Relaxed structures from a DFT study of the Os2Al3-type Ru2Al3(110) / 8 Cl atoms per nm² / Os2Al3-type Ru2Al3(110) junction

They can include metastable forms and reference structures, such as a clean host or a free molecule. Learned potentials proposed many of the starting structures, and made any amorphous part.

The stack (Al57Cl5Ru38), relaxed in r2SCAN under constraints:
100
Lattice="7.4671 0 0 2.5361 8.3256 0 0 0 38" pbc="T T F"
Ru 6.021 0.44 6.5
Al 3.284 1.274 6.5
Al 0.634 2.081 6.5
Al 5.451 2.888 6.5
Ru 2.714 3.722 6.5
Ru 7.289 4.603 6.5
Al 4.552 5.437 6.5
Al 1.902 6.244 6.5
Al 6.719 7.051 6.5
Ru 3.982 7.885 6.5
Al 0 0 8.676
Al 4.817 0.807 8.676
Ru 2.08 1.641 8.676
Ru 6.655 2.522 8.676
Al 3.918 3.356 8.676
Al 1.268 4.163 8.676
Al 6.085 4.97 8.676
Ru 3.348 5.804 8.676
Ru 7.923 6.685 8.676
Al 5.186 7.519 8.676
Al 3.284 1.276 10.846
Al 5.452 2.888 10.844
Ru 2.718 3.723 10.848
Ru 7.289 4.606 10.843
Al 4.555 5.439 10.83
Al 1.903 6.247 10.848
Al 6.718 7.056 10.829
Ru 3.981 7.887 10.843
Ru 6.018 0.442 10.85
Al 0.637 2.081 10.851
Al 4.813 0.812 13.039
Ru 2.101 1.633 13.027
Ru 6.646 2.516 13.012
Al 3.917 3.351 13.031
Al 1.266 4.152 13.031
Al 6.069 4.968 13.006
Ru 3.374 5.799 12.999
Ru 7.897 6.701 13.002
Al 5.188 7.518 13.005
Al 0.003 0.003 13.069
Al 1.913 6.273 15.008
Al 0.638 2.078 15.098
Ru 7.263 4.607 15.15
Al 3.334 1.28 15.249
Al 5.434 2.882 15.203
Ru 2.719 3.724 15.189
Al 4.6 5.412 15.228
Al 6.65 7.101 15.182
Ru 4.027 7.865 15.236
Ru 6.004 0.437 15.266
Cl 3.798 4.431 17.476
Cl 7.063 5.663 17.453
Cl 5.916 0.398 17.823
Cl 4.182 7.779 17.756
Cl 0.989 2.763 18.171
Ru 3.515 5.91 19.403
Ru 8.051 6.843 19.368
Al 0.153 0.036 19.509
Al 5.975 5.387 19.511
Al 1.458 4.419 19.577
Al 3.362 1.436 21.401
Al 5.464 3.037 21.409
Al 6.71 7.258 21.429
Ru 6.076 0.578 21.492
Ru 7.305 4.751 21.489
Al 1.958 6.392 21.513
Al 0.692 2.231 21.587
Ru 2.782 3.86 21.581
Al 4.575 5.578 21.595
Ru 4.061 8.046 21.551
Al 0.063 0.175 23.649
Al 4.87 0.961 23.666
Ru 2.169 1.784 23.704
Ru 6.697 2.687 23.685
Al 4.009 3.499 23.698
Al 1.335 4.291 23.679
Al 6.158 5.125 23.703
Ru 3.395 5.962 23.735
Ru 7.974 6.837 23.684
Al 5.262 7.665 23.696
Ru 6.089 0.591 25.86
Al 3.351 1.424 25.86
Al 0.702 2.232 25.86
Al 5.519 3.039 25.86
Ru 2.782 3.872 25.86
Ru 7.357 4.753 25.86
Al 4.619 5.587 25.86
Al 1.97 6.394 25.86
Al 6.787 7.201 25.86
Ru 4.05 8.035 25.86
Al 0.068 0.15 28.036
Al 4.885 0.957 28.036
Ru 2.148 1.791 28.036
Ru 6.723 2.672 28.036
Al 3.985 3.506 28.036
Al 1.336 4.313 28.036
Al 6.153 5.12 28.036
Ru 3.416 5.954 28.036
Ru 7.991 6.835 28.036
Al 5.253 7.669 28.036

The stack (Al57Cl5Ru38), relaxed in r2SCAN under constraints:
100
Lattice="7.4671 0 0 2.5361 8.3256 0 0 0 38" pbc="T T F"
Ru 6.021 0.44 6.5
Al 3.284 1.274 6.5
Al 0.634 2.081 6.5
Al 5.451 2.888 6.5
Ru 2.714 3.722 6.5
Ru 7.289 4.603 6.5
Al 4.552 5.437 6.5
Al 1.902 6.244 6.5
Al 6.719 7.051 6.5
Ru 3.982 7.885 6.5
Al 0 0 8.676
Al 4.817 0.807 8.676
Ru 2.08 1.641 8.676
Ru 6.655 2.522 8.676
Al 3.918 3.356 8.676
Al 1.268 4.163 8.676
Al 6.085 4.97 8.676
Ru 3.348 5.804 8.676
Ru 7.923 6.685 8.676
Al 5.186 7.519 8.676
Ru 6.021 0.439 10.844
Al 3.281 1.272 10.834
Al 8.1 2.08 10.845
Al 5.448 2.887 10.83
Ru 2.714 3.719 10.843
Ru 7.282 4.607 10.85
Al 4.556 5.436 10.844
Al 6.717 7.053 10.841
Ru 3.985 7.883 10.847
Al 1.905 6.242 10.857
Al 4.81 0.812 13.006
Ru 2.097 1.623 13.011
Ru 6.632 2.531 12.995
Al 3.927 3.353 13.007
Al 1.271 4.17 13.033
Al 6.08 4.976 13.049
Ru 3.376 5.797 13.017
Ru 7.9 6.702 13.019
Al 5.186 7.514 13.033
Al 2.535 8.322 13.067
Al 8.063 2.035 15.022
Al 1.917 6.287 15.047
Ru 2.727 3.724 15.145
Ru 5.951 0.475 15.235
Al 3.345 1.221 15.191
Al 5.425 2.938 15.203
Ru 7.355 4.579 15.207
Al 6.655 7.028 15.224
Al 4.589 5.408 15.284
Ru 3.984 7.851 15.265
Cl 2.642 2.394 17.358
Cl 5.603 0.491 17.746
Cl 8.2 5.123 17.675
Cl 3.835 7.79 17.848
Cl 5.102 4.237 18.236
Ru 1.646 1.412 19.352
Al 3.643 3.032 19.448
Ru 6.146 2.326 19.474
Al 8.163 3.783 19.523
Al 9.582 8.265 19.519
Al 2.97 1.034 21.404
Ru 2.347 3.547 21.448
Al 4.194 5.256 21.415
Al 6.299 6.843 21.403
Ru 5.609 0.226 21.538
Al 7.712 1.888 21.524
Ru 3.604 7.705 21.497
Al 5.066 2.702 21.586
Ru 6.895 4.414 21.567
Al 8.969 6.053 21.561
Al 9.598 8.107 23.637
Al 4.4 0.617 23.68
Ru 1.69 1.447 23.668
Ru 6.261 2.32 23.72
Al 3.495 3.161 23.686
Al 8.325 3.991 23.665
Al 5.657 4.78 23.683
Ru 2.959 5.597 23.67
Ru 7.494 6.498 23.693
Al 4.794 7.319 23.666
Ru 5.61 0.246 25.847
Al 2.873 1.08 25.847
Al 7.691 1.887 25.847
Al 5.041 2.694 25.847
Ru 2.304 3.528 25.847
Ru 6.879 4.409 25.847
Al 4.141 5.243 25.847
Al 8.959 6.05 25.847
Al 6.309 6.857 25.847
Ru 3.572 7.691 25.847
Al 4.407 0.613 28.023
Ru 1.67 1.447 28.023
Ru 6.245 2.328 28.023
Al 3.507 3.162 28.023
Al 8.325 3.969 28.023
Al 5.675 4.776 28.023
Ru 2.938 5.61 28.023
Ru 7.513 6.491 28.023
Al 4.775 7.324 28.023
Al 9.593 8.132 28.023

The stack (Al57Cl5Ru38), relaxed in r2SCAN under constraints:
100
Lattice="7.4671 0 0 2.5361 8.3256 0 0 0 38" pbc="T T F"
Ru 6.021 0.44 6.5
Al 3.284 1.274 6.5
Al 0.634 2.081 6.5
Al 5.451 2.888 6.5
Ru 2.714 3.722 6.5
Ru 7.289 4.603 6.5
Al 4.552 5.437 6.5
Al 1.902 6.244 6.5
Al 6.719 7.051 6.5
Ru 3.982 7.885 6.5
Al 0 0 8.676
Al 4.817 0.807 8.676
Ru 2.08 1.641 8.676
Ru 6.655 2.522 8.676
Al 3.918 3.356 8.676
Al 1.268 4.163 8.676
Al 6.085 4.97 8.676
Ru 3.348 5.804 8.676
Ru 7.923 6.685 8.676
Al 5.186 7.519 8.676
Ru 6.042 0.432 10.799
Al 3.279 1.268 10.832
Al 5.427 2.894 10.837
Ru 7.268 4.61 10.831
Al 6.711 7.054 10.839
Al 8.101 2.102 10.856
Ru 2.739 3.707 10.85
Al 4.566 5.432 10.868
Al 1.906 6.218 10.886
Ru 3.998 7.882 10.851
Al 4.862 0.814 12.937
Al 1.277 4.162 12.948
Al 0.012 -0.001 13.019
Ru 2.13 1.642 13.043
Ru 6.654 2.533 12.953
Ru 3.361 5.814 13.041
Ru 7.911 6.672 12.983
Al 3.972 3.355 13.125
Al 6.074 4.956 13.132
Al 5.262 7.461 13.103
Al 3.463 1.008 15.02
Al 7.979 1.973 14.957
Al 9.285 6.353 15.024
Ru 5.924 0.48 15.126
Ru 3.921 7.873 15.163
Cl 8.439 3.636 16.356
Cl 3.522 5.988 16.705
Cl 7.791 6.931 16.772
Cl 2.375 0.737 17.069
Cl 5.645 1.954 17.053
Al 4.838 0.949 19.306
Ru 6.719 2.636 19.337
Al 4.005 3.481 19.323
Al 6.107 5.081 19.276
Ru 3.434 5.926 19.26
Ru 7.948 6.824 19.29
Ru 2.179 1.751 19.377
Al 1.334 4.281 19.424
Al 5.326 7.584 19.35
Al 0.061 0.09 19.518
Ru 6.066 0.56 21.528
Al 3.37 1.39 21.524
Al 0.706 2.207 21.494
Al 5.522 3.008 21.495
Ru 2.793 3.843 21.513
Ru 7.339 4.726 21.498
Al 4.626 5.547 21.486
Al 1.969 6.356 21.456
Al 6.789 7.166 21.522
Ru 4.078 7.984 21.526
Al 0.07 0.112 23.677
Al 4.885 0.92 23.696
Ru 2.15 1.752 23.682
Ru 6.722 2.635 23.677
Al 3.988 3.47 23.681
Al 1.336 4.277 23.673
Al 6.156 5.082 23.678
Ru 3.421 5.916 23.675
Ru 7.995 6.796 23.682
Al 5.258 7.628 23.696
Ru 6.092 0.553 25.848
Al 3.354 1.387 25.848
Al 0.705 2.194 25.848
Al 5.522 3.001 25.848
Ru 2.785 3.835 25.848
Ru 7.36 4.716 25.848
Al 4.622 5.55 25.848
Al 1.973 6.357 25.848
Al 6.79 7.164 25.848
Ru 4.053 7.998 25.848
Al 0.071 0.113 28.024
Al 4.888 0.92 28.024
Ru 2.151 1.754 28.024
Ru 6.726 2.635 28.024
Al 3.988 3.468 28.024
Al 1.339 4.276 28.024
Al 6.156 5.083 28.024
Ru 3.419 5.916 28.024
Ru 7.994 6.797 28.024
Al 5.256 7.631 28.024

The stack (Al60Cl5Ru40), relaxed in r2SCAN under constraints:
105
Lattice="7.4671 0 0 2.5361 8.3256 0 0 0 38" pbc="T T F"
Ru 6.021 0.44 6.5
Al 3.284 1.274 6.5
Al 0.634 2.081 6.5
Al 5.451 2.888 6.5
Ru 2.714 3.722 6.5
Ru 7.289 4.603 6.5
Al 4.552 5.437 6.5
Al 1.902 6.244 6.5
Al 6.719 7.051 6.5
Ru 3.982 7.885 6.5
Al 0 0 8.676
Al 4.817 0.807 8.676
Ru 2.08 1.641 8.676
Ru 6.655 2.522 8.676
Al 3.918 3.356 8.676
Al 1.268 4.163 8.676
Al 6.085 4.97 8.676
Ru 3.348 5.804 8.676
Ru 7.923 6.685 8.676
Al 5.186 7.519 8.676
Ru 6.02 0.439 10.847
Al 3.28 1.274 10.83
Al 5.45 2.889 10.839
Ru 2.72 3.728 10.846
Ru 7.285 4.604 10.848
Al 4.558 5.438 10.839
Al 9.368 6.244 10.847
Al 6.72 7.052 10.839
Ru 3.98 7.884 10.843
Al 8.096 2.084 10.858
Al 4.802 0.797 13.001
Ru 2.099 1.63 12.998
Ru 6.605 2.536 13.037
Al 3.942 3.357 13.022
Al 1.264 4.149 13.026
Al 6.099 4.976 13.036
Ru 3.361 5.817 13.012
Ru 7.909 6.675 13.024
Al 5.188 7.518 13.013
Al 7.468 0.026 13.051
Al 8.074 2.028 15.042
Al 9.409 6.402 15.028
Ru 2.67 3.703 15.137
Ru 5.939 0.474 15.195
Al 3.339 1.294 15.189
Al 4.575 5.422 15.165
Al 6.642 7.061 15.22
Al 5.367 2.915 15.325
Ru 7.29 4.597 15.275
Ru 4.042 7.898 15.259
Cl 1.725 5.079 16.934
Cl 6.151 3.903 17.445
Cl 7.856 8.112 17.626
Cl 4.047 7.8 17.679
Cl 3.415 2.412 18.4
Al 5.926 0.419 19.912
Al 7.964 2.045 20.121
Ru 5.28 2.919 20.093
Al 7.214 4.549 20.088
Al 9.233 6.208 20.14
Ru 3.647 7.887 20.066
Ru 2.415 3.784 20.175
Ru 6.602 6.985 20.166
Al 3.167 1.092 20.299
Al 4.493 5.421 20.298
Ru 4.687 0.798 22.273
Ru 1.736 1.665 22.298
Al 6.487 2.509 22.289
Al 3.848 3.324 22.286
Al 8.651 4.123 22.323
Ru 5.963 4.943 22.318
Ru 3.009 5.853 22.327
Al 7.766 6.678 22.324
Al 5.105 7.46 22.284
Al 9.896 8.293 22.256
Al 5.862 0.425 24.47
Al 3.213 1.231 24.458
Al 8.022 2.038 24.482
Ru 5.292 2.87 24.473
Ru 2.395 3.749 24.479
Al 7.126 4.588 24.492
Al 4.478 5.398 24.47
Al 9.295 6.204 24.491
Ru 6.557 7.042 24.476
Ru 3.655 7.924 24.468
Ru 4.654 0.794 26.644
Ru 1.762 1.675 26.644
Al 6.492 2.509 26.644
Al 3.842 3.316 26.644
Al 8.66 4.123 26.644
Ru 5.922 4.957 26.644
Ru 3.03 5.838 26.644
Al 7.76 6.672 26.644
Al 5.11 7.479 26.644
Al 9.928 8.286 26.644
Al 5.858 0.428 28.82
Al 3.208 1.235 28.82
Al 8.026 2.042 28.82
Ru 5.288 2.876 28.82
Ru 2.396 3.757 28.82
Al 7.126 4.591 28.82
Al 4.476 5.398 28.82
Al 9.294 6.205 28.82
Ru 6.556 7.039 28.82
Ru 3.664 7.92 28.82

The stack (Al63Cl5Ru42), relaxed in r2SCAN under constraints:
110
Lattice="7.4671 0 0 2.5361 8.3256 0 0 0 38" pbc="T T F"
Ru 6.021 0.44 6.5
Al 3.284 1.274 6.5
Al 0.634 2.081 6.5
Al 5.451 2.888 6.5
Ru 2.714 3.722 6.5
Ru 7.289 4.603 6.5
Al 4.552 5.437 6.5
Al 1.902 6.244 6.5
Al 6.719 7.051 6.5
Ru 3.982 7.885 6.5
Al 0 0 8.676
Al 4.817 0.807 8.676
Ru 2.08 1.641 8.676
Ru 6.655 2.522 8.676
Al 3.918 3.356 8.676
Al 1.268 4.163 8.676
Al 6.085 4.97 8.676
Ru 3.348 5.804 8.676
Ru 7.923 6.685 8.676
Al 5.186 7.519 8.676
Ru 2.713 3.722 10.847
Ru 7.294 4.6 10.844
Al 4.55 5.433 10.835
Al 1.906 6.243 10.83
Al 6.718 7.048 10.827
Ru 3.98 7.888 10.834
Ru 6.01 0.442 10.856
Al 3.288 1.277 10.855
Al 8.099 2.081 10.857
Al 5.451 2.891 10.85
Al 0.004 0.014 12.983
Ru 2.091 1.652 13.03
Ru 6.636 2.535 13.034
Al 3.922 3.357 13.04
Al 6.071 4.969 13.01
Ru 3.357 5.805 13.002
Ru 7.919 6.669 12.988
Al 5.173 7.531 12.976
Al 4.81 0.812 13.067
Al 8.727 4.155 13.082
Al 9.363 6.249 15.083
Al 6.699 7.106 15.065
Ru 6.079 0.408 15.235
Al 0.634 2.077 15.155
Ru 2.703 3.722 15.214
Al 4.556 5.39 15.182
Ru 3.98 7.879 15.203
Al 3.262 1.277 15.291
Al 5.39 2.829 15.26
Ru 7.2 4.607 15.261
Ru 5.671 6.469 17.167
Al 7.543 8.055 17.358
Al 3.607 8.195 17.598
Cl 2.946 4.175 17.749
Cl 6.988 4.617 17.66
Cl 0.6 1.793 18.71
Cl 4.133 1.365 18.763
Cl 9.195 7.083 18.791
Al 4.047 5.545 19.154
Ru 5.474 7.633 19.339
Ru 3.854 1.069 21.223
Ru 0.843 1.992 21.219
Al 5.63 2.883 21.23
Al 7.728 4.429 21.202
Ru 2.065 6.176 21.229
Ru 5.025 5.303 21.318
Al 6.931 6.91 21.267
Al 6.423 0.341 21.363
Al 2.979 3.665 21.377
Al 4.192 7.784 21.447
Al 2.332 1.577 23.387
Al 7.133 2.379 23.435
Ru 1.491 4.096 23.444
Al 3.582 5.725 23.429
Al 4.961 0.772 23.497
Ru 4.418 3.207 23.458
Al 6.261 4.92 23.466
Al 8.401 6.546 23.463
Ru 5.694 7.38 23.479
Ru 2.766 8.262 23.478
Ru 3.762 1.137 25.643
Ru 0.875 2.011 25.624
Al 5.609 2.845 25.634
Al 2.959 3.652 25.621
Al 7.781 4.457 25.637
Ru 5.042 5.295 25.632
Ru 2.148 6.174 25.628
Al 6.879 7.01 25.643
Al 4.231 7.812 25.637
Al 6.508 0.299 25.651
Al 4.974 0.762 27.802
Al 2.324 1.57 27.802
Al 7.142 2.377 27.802
Ru 4.405 3.21 27.802
Ru 1.512 4.091 27.802
Al 6.242 4.925 27.802
Al 3.592 5.732 27.802
Al 8.41 6.539 27.802
Ru 5.673 7.373 27.802
Ru 2.78 8.254 27.802
Al 6.508 0.295 29.978
Ru 3.771 1.129 29.978
Ru 0.878 2.01 29.978
Al 5.608 2.844 29.978
Al 2.958 3.651 29.978
Al 7.776 4.458 29.978
Ru 5.039 5.292 29.978
Ru 2.146 6.173 29.978
Al 6.876 7.007 29.978
Al 4.227 7.814 29.978

One of the parted halves (Al30Cl3Ru20), relaxed in r2SCAN with the first 20 atoms held:
53
Lattice="7.4671 0 0 2.5361 8.3256 0 0 0 38" pbc="T T F"
Ru 6.021 0.44 6.5
Al 3.284 1.274 6.5
Al 0.634 2.081 6.5
Al 5.451 2.888 6.5
Ru 2.714 3.722 6.5
Ru 7.289 4.603 6.5
Al 4.552 5.437 6.5
Al 1.902 6.244 6.5
Al 6.719 7.051 6.5
Ru 3.982 7.885 6.5
Al 0 0 8.676
Al 4.817 0.807 8.676
Ru 2.08 1.641 8.676
Ru 6.655 2.522 8.676
Al 3.918 3.356 8.676
Al 1.268 4.163 8.676
Al 6.085 4.97 8.676
Ru 3.348 5.804 8.676
Ru 7.923 6.685 8.676
Al 5.186 7.519 8.676
Ru 6.017 0.452 10.848
Al 3.286 1.276 10.845
Al 5.446 2.891 10.849
Ru 7.289 4.597 10.84
Al 4.554 5.439 10.831
Al 1.909 6.243 10.849
Al 6.722 7.055 10.826
Ru 3.979 7.896 10.836
Al 8.095 2.086 10.874
Ru 2.722 3.714 10.851
Al 4.78 0.801 13.04
Ru 2.099 1.636 13.033
Al 1.279 4.175 13.019
Al 6.082 4.973 13.013
Ru 3.396 5.785 12.998
Ru 7.905 6.692 12.976
Al 5.183 7.515 12.994
Al 9.989 8.301 13.025
Ru 6.605 2.532 13.054
Al 3.954 3.334 13.06
Al 8.057 1.965 15.042
Al 1.932 6.325 15.021
Ru 5.942 0.415 15.174
Ru 2.697 3.794 15.169
Ru 7.354 4.642 15.162
Al 4.622 5.392 15.247
Al 6.671 7.033 15.175
Ru 4.024 7.823 15.158
Al 3.326 1.293 15.342
Al 5.393 2.943 15.43
Cl 1.041 3.373 16.917
Cl 2.361 0.391 17.29
Cl 5.795 1.614 17.33

One of the parted halves (Al30Cl3Ru20), relaxed in r2SCAN with the first 20 atoms held:
53
Lattice="7.4671 0 0 2.5361 8.3256 0 0 0 38" pbc="T T F"
Al 4.629 0.067 26.504
Ru 1.892 0.901 26.504
Ru 6.466 1.782 26.504
Al 3.729 2.616 26.504
Al 1.079 3.423 26.504
Al 5.897 4.23 26.504
Ru 3.16 5.064 26.504
Ru 7.734 5.945 26.504
Al 4.997 6.778 26.504
Al 2.348 7.585 26.504
Al 3.095 0.534 28.68
Al 0.445 1.341 28.68
Al 5.263 2.148 28.68
Ru 2.526 2.982 28.68
Ru 7.1 3.863 28.68
Al 4.363 4.697 28.68
Al 1.714 5.504 28.68
Al 6.531 6.311 28.68
Ru 3.794 7.145 28.68
Ru 8.368 8.026 28.68
Cl 6.875 5.036 17.85
Cl 3.442 3.811 17.891
Cl 2.119 6.791 18.263
Al 6.473 6.365 19.75
Al 4.406 4.715 19.838
Al 3.165 0.488 19.933
Al 5.214 2.128 20.004
Ru 2.568 2.919 20.022
Ru 7.021 3.836 20.006
Ru 3.776 7.215 20.011
Ru 8.433 8.063 20.018
Al 1.67 5.386 20.139
Al 0.475 1.421 20.159
Al 5.86 4.222 22.14
Ru 3.178 5.058 22.147
Ru 7.685 5.953 22.126
Al 5.033 6.756 22.12
Al 4.625 0.069 22.167
Ru 1.939 0.881 22.182
Ru 6.448 1.788 22.204
Al 3.727 2.61 22.186
Al 1.065 3.397 22.155
Al 2.358 7.596 22.161
Al 3.097 0.536 24.35
Al 0.452 1.34 24.332
Ru 2.522 2.992 24.344
Ru 7.097 3.874 24.332
Al 4.365 4.698 24.336
Al 1.708 5.508 24.307
Al 6.525 6.313 24.331
Ru 3.802 7.136 24.329
Ru 8.369 8.019 24.34
Al 5.266 2.151 24.354

One of the parted halves (Al30Cl4Ru20), relaxed in r2SCAN with the first 20 atoms held:
54
Lattice="7.4671 0 0 2.5361 8.3256 0 0 0 38" pbc="T T F"
Al 4.629 0.067 26.504
Ru 1.892 0.901 26.504
Ru 6.466 1.782 26.504
Al 3.729 2.616 26.504
Al 1.079 3.423 26.504
Al 5.897 4.23 26.504
Ru 3.16 5.064 26.504
Ru 7.734 5.945 26.504
Al 4.997 6.778 26.504
Al 2.348 7.585 26.504
Al 3.095 0.534 28.68
Al 0.445 1.341 28.68
Al 5.263 2.148 28.68
Ru 2.526 2.982 28.68
Ru 7.1 3.863 28.68
Al 4.363 4.697 28.68
Al 1.714 5.504 28.68
Al 6.531 6.311 28.68
Ru 3.794 7.145 28.68
Ru 8.368 8.026 28.68
Cl 6.908 4.986 17.822
Cl 3.531 3.911 17.895
Cl 1.811 0.981 18.247
Cl 2.082 6.737 18.305
Al 6.514 6.316 19.725
Ru 2.588 2.893 19.936
Al 4.443 4.715 19.868
Al 3.296 0.432 20.042
Al 5.251 2.129 19.975
Ru 7.03 3.827 20.018
Ru 3.8 7.22 19.966
Ru 8.418 8.065 20.036
Al 7.879 1.428 20.22
Al 1.662 5.363 20.157
Ru 1.95 0.883 22.147
Ru 3.193 5.054 22.099
Ru 7.695 5.945 22.133
Al 5.048 6.755 22.103
Al 4.662 0.061 22.227
Ru 6.443 1.797 22.225
Al 3.744 2.607 22.158
Al 1.078 3.399 22.151
Al 5.874 4.225 22.157
Al 2.366 7.589 22.159
Al 0.451 1.342 24.334
Ru 2.53 2.988 24.325
Ru 7.096 3.873 24.338
Al 4.362 4.7 24.332
Al 1.712 5.502 24.304
Al 6.528 6.312 24.334
Ru 3.81 7.135 24.314
Al 3.092 0.535 24.354
Al 5.258 2.154 24.361
Ru 8.379 8.015 24.356

One of the parted halves (Al30Cl2Ru20), relaxed in r2SCAN with the first 20 atoms held:
52
Lattice="7.4671 0 0 2.5361 8.3256 0 0 0 38" pbc="T T F"
Ru 6.021 0.44 6.5
Al 3.284 1.274 6.5
Al 0.634 2.081 6.5
Al 5.451 2.888 6.5
Ru 2.714 3.722 6.5
Ru 7.289 4.603 6.5
Al 4.552 5.437 6.5
Al 1.902 6.244 6.5
Al 6.719 7.051 6.5
Ru 3.982 7.885 6.5
Al 0 0 8.676
Al 4.817 0.807 8.676
Ru 2.08 1.641 8.676
Ru 6.655 2.522 8.676
Al 3.918 3.356 8.676
Al 1.268 4.163 8.676
Al 6.085 4.97 8.676
Ru 3.348 5.804 8.676
Ru 7.923 6.685 8.676
Al 5.186 7.519 8.676
Ru 6.016 0.436 10.841
Al 3.282 1.269 10.842
Al 5.45 2.883 10.842
Ru 2.716 3.716 10.841
Ru 7.284 4.598 10.842
Al 4.55 5.432 10.842
Al 6.718 7.046 10.842
Ru 3.984 7.879 10.841
Al 0.633 2.079 10.859
Al 1.901 6.242 10.859
Al 4.802 0.801 13.024
Ru 2.106 1.62 13.013
Ru 6.622 2.519 13.013
Al 3.926 3.342 13.025
Al 1.266 4.158 13.027
Al 6.07 4.964 13.024
Ru 3.373 5.783 13.013
Ru 7.89 6.682 13.013
Al 5.194 7.505 13.024
Al 2.534 8.321 13.026
Al 0.624 2.05 15.088
Al 9.358 6.212 15.089
Ru 6.052 0.462 15.167
Ru 2.7 3.758 15.167
Ru 7.318 4.625 15.167
Ru 3.968 7.921 15.167
Al 3.344 1.245 15.268
Al 5.385 2.898 15.267
Al 4.612 5.408 15.267
Al 6.653 7.062 15.267
Cl 8.505 3.409 17.049
Cl 2.307 7.575 17.05

One of the parted halves (Al30Cl3Ru20), relaxed in r2SCAN with the first 20 atoms held:
53
Lattice="7.4671 0 0 2.5361 8.3256 0 0 0 38" pbc="T T F"
Al 4.629 0.067 26.504
Ru 1.892 0.901 26.504
Ru 6.466 1.782 26.504
Al 3.729 2.616 26.504
Al 1.079 3.423 26.504
Al 5.897 4.23 26.504
Ru 3.16 5.064 26.504
Ru 7.734 5.945 26.504
Al 4.997 6.778 26.504
Al 2.348 7.585 26.504
Al 3.095 0.534 28.68
Al 0.445 1.341 28.68
Al 5.263 2.148 28.68
Ru 2.526 2.982 28.68
Ru 7.1 3.863 28.68
Al 4.363 4.697 28.68
Al 1.714 5.504 28.68
Al 6.531 6.311 28.68
Ru 3.794 7.145 28.68
Ru 8.368 8.026 28.68
Cl 7.378 7.21 17.872
Cl 1.593 0.405 18.135
Cl 1.321 4.244 18.214
Al 6.447 6.277 19.819
Al 5.206 2.217 19.909
Al 4.412 4.681 19.914
Al 3.17 0.558 20.013
Ru 2.489 2.99 20.017
Ru 7.142 3.788 20.006
Ru 3.833 7.128 20.039
Ru 8.287 8.093 19.996
Al 7.837 1.297 20.149
Al 1.77 5.645 20.109
Al 5.892 4.231 22.147
Ru 7.71 5.95 22.133
Al 5.032 6.769 22.149
Al 4.628 0.062 22.187
Ru 1.909 0.908 22.167
Ru 6.416 1.79 22.186
Al 3.75 2.613 22.162
Al 1.074 3.418 22.162
Ru 3.192 5.054 22.153
Al 2.352 7.591 22.152
Al 3.094 0.534 24.347
Al 0.438 1.345 24.331
Ru 2.527 2.983 24.339
Ru 7.096 3.87 24.334
Al 4.365 4.699 24.336
Al 1.716 5.502 24.312
Al 6.534 6.313 24.332
Ru 3.801 7.147 24.327
Ru 8.371 8.019 24.342
Al 5.258 2.149 24.352

One of the parted halves (Al30Cl3Ru20), relaxed in r2SCAN with the first 20 atoms held:
53
Lattice="7.4671 0 0 2.5361 8.3256 0 0 0 38" pbc="T T F"
Ru 6.021 0.44 6.5
Al 3.284 1.274 6.5
Al 0.634 2.081 6.5
Al 5.451 2.888 6.5
Ru 2.714 3.722 6.5
Ru 7.289 4.603 6.5
Al 4.552 5.437 6.5
Al 1.902 6.244 6.5
Al 6.719 7.051 6.5
Ru 3.982 7.885 6.5
Al 0 0 8.676
Al 4.817 0.807 8.676
Ru 2.08 1.641 8.676
Ru 6.655 2.522 8.676
Al 3.918 3.356 8.676
Al 1.268 4.163 8.676
Al 6.085 4.97 8.676
Ru 3.348 5.804 8.676
Ru 7.923 6.685 8.676
Al 5.186 7.519 8.676
Ru 6.022 0.446 10.84
Al 3.282 1.275 10.836
Ru 2.723 3.721 10.85
Ru 7.281 4.597 10.846
Al 4.556 5.432 10.843
Al 6.722 7.05 10.824
Ru 3.98 7.878 10.839
Al 8.093 2.085 10.86
Al 5.447 2.886 10.854
Al 1.906 6.241 10.858
Al 4.816 0.803 13.011
Ru 2.083 1.64 12.991
Al 8.735 4.172 13.028
Al 6.078 4.974 13.033
Ru 3.39 5.775 13.043
Ru 7.896 6.697 12.985
Al 5.204 7.524 12.985
Al 2.533 8.316 13.016
Ru 6.613 2.531 13.062
Al 3.948 3.329 13.063
Al 9.338 6.292 15.04
Al 0.604 1.966 15.076
Ru 4.017 7.896 15.115
Ru 5.948 0.417 15.184
Al 3.3 1.264 15.184
Ru 2.67 3.73 15.173
Ru 7.34 4.646 15.185
Al 6.648 7.045 15.216
Al 4.616 5.392 15.283
Al 5.375 2.941 15.421
Cl 8.467 3.367 16.997
Cl 3.362 6.515 17.087
Cl 5.659 1.601 17.33

One of the parted halves (Al30Cl2Ru20), relaxed in r2SCAN with the first 20 atoms held:
52
Lattice="7.4671 0 0 2.5361 8.3256 0 0 0 38" pbc="T T F"
Al 4.629 0.067 26.504
Ru 1.892 0.901 26.504
Ru 6.466 1.782 26.504
Al 3.729 2.616 26.504
Al 1.079 3.423 26.504
Al 5.897 4.23 26.504
Ru 3.16 5.064 26.504
Ru 7.734 5.945 26.504
Al 4.997 6.778 26.504
Al 2.348 7.585 26.504
Al 3.095 0.534 28.68
Al 0.445 1.341 28.68
Al 5.263 2.148 28.68
Ru 2.526 2.982 28.68
Ru 7.1 3.863 28.68
Al 4.363 4.697 28.68
Al 1.714 5.504 28.68
Al 6.531 6.311 28.68
Ru 3.794 7.145 28.68
Ru 8.368 8.026 28.68
Cl 0.853 2.684 18.132
Cl 2.122 6.853 18.13
Al 3.158 0.519 19.912
Al 5.2 2.172 19.913
Al 4.427 4.681 19.912
Al 6.467 6.336 19.911
Ru 2.514 3.032 20.012
Ru 7.134 3.898 20.011
Ru 3.781 7.194 20.012
Ru 8.402 8.06 20.012
Al 0.439 1.324 20.094
Al 1.706 5.487 20.094
Al 4.616 0.073 22.156
Ru 1.92 0.892 22.167
Ru 6.436 1.791 22.166
Al 3.741 2.614 22.155
Al 1.081 3.43 22.154
Al 5.885 4.236 22.155
Ru 3.188 5.054 22.167
Ru 7.704 5.954 22.167
Al 5.008 6.777 22.155
Al 2.348 7.592 22.154
Al 3.095 0.535 24.338
Al 0.446 1.346 24.32
Al 5.263 2.149 24.338
Ru 2.529 2.981 24.339
Ru 7.097 3.864 24.338
Al 4.363 4.698 24.338
Al 1.714 5.508 24.321
Al 6.53 6.312 24.338
Ru 3.797 7.144 24.339
Ru 8.364 8.027 24.338
